LiRa2ReO6 (Fm-3m)

LiRa2ReO6 was modelled from NaRa2ReO6 (Fm-3m; itself a constructed crystal) by replacing Na by Li.

We optimised the atoms and lattice with plane-wave HSE06 in VASP, keeping the symmetry. For comparison we relaxed it with r2SCAN (VASP), the machine-learned potential PET-MAD-S 1.6 and revTPSS (VASP).

Computing times, on virtual CPUs of a shared Intel Xeon server
Method | k-points | One run
HSE06 (VASP) | 3×3×3 | 8.1 min on 6 CPUs
r2SCAN (VASP) | 6×6×6 | 3.8 min on 1 CPU
revTPSS (VASP) | 6×6×6 | 5 min on 1 CPU
DSH (VASP) | 3×3×3 | 6 min on 4 CPUs
HSE06+BSE (VASP) | 5×5×5 | 15 min on 16 CPUs
PET-MAD-S 1.6 | n/a | under 1 s on 1 CPU
One run is the wall time to compute the 10-atom cell from scratch, at fixed geometry with those k-points, plus any analysis of its bands, orbitals and charges, which differs between methods. One run of DSH (VASP) leaves out the run for its permittivity. Semilocal runs correct the energies, forces and stresses of HSE06 (VASP) for a coarse k-mesh, and a single run's time leaves them out. The time of a method with +BSE in its name includes its semilocal bands and screening, but not the run whose gap it borrows.

Spin-orbit coupling is left out of the properties listed below, though the crystal holds Ra and Re. The HSE06 k-mesh is coarse, which can put its gap about 0.05 eV off.

Property | Method and value
Band gap (eV) | HSE06 gives 3.22, r2SCAN gives 2.23, revTPSS gives 1.92
Formation energy (eV/atom) | HSE06 gives −2.254, r2SCAN gives −2.503, revTPSS gives −2.274
Volume per atom (Å³) | HSE06 gives 14.19, r2SCAN gives 14.24, PET-MAD-S 1.6 gives 13.71, revTPSS gives 14.13
Bulk modulus (GPa) | PET-MAD-S 1.6 gives 54
Harmonic-mean electron mass (m_e) | r2SCAN gives 1.011
Shear modulus (GPa) | PET-MAD-S 1.6 gives 60
Debye temperature from elasticity (K) | PET-MAD-S 1.6 gives 352
Highest TO phonon at Γ (cm⁻¹) | PET-MAD-S 1.6 gives 699

In HSE06 the gap is nearly direct; the valence edge is mainly O p. PBEsol in the program VASP disagrees on the bulk modulus, giving 91 GPa. The hybrid DSH in the program VASP disagrees on the band gap, giving 4.11 eV. Excitons were added by the Bethe-Salpeter equation (HSE06+BSE, in VASP), on r2SCAN bands moved rigidly to the gap of HSE06. In tests, such excitons' binding energies lay 10 to 90% above those of published calculations. The ions are held still. In a polar crystal their screening weakens the real binding, at times severalfold if it is well under 1 eV. HSE06's gap is often 1 to 3 eV too narrow in a wide-gap crystal, and about 1 eV in a thin film, which puts the excitons too low by as much, and an index up to 15% too high. In HSE06+BSE, the lowest direct exciton's binding energy is 1.31 eV and the lowest bright exciton's energy is 2.54 eV. The binding energy counts from the smallest direct gap, and that exciton is dark or weak.

At 0 K, PBEsol in the program VASP finds no imaginary vibration at the zone centre.

The crystal is cubic, Fm-3m (No. 225), with a = 8.280 Å. Its sites are O 24e (0, 0, 0.273); Li 4a (0, 0, 0); Re 4b (0, 0, 1/2); Ra 8c (1/4, 1/4, 1/4). Li has 6 O at 2.26 Å; Re has 6 O at 1.88 Å.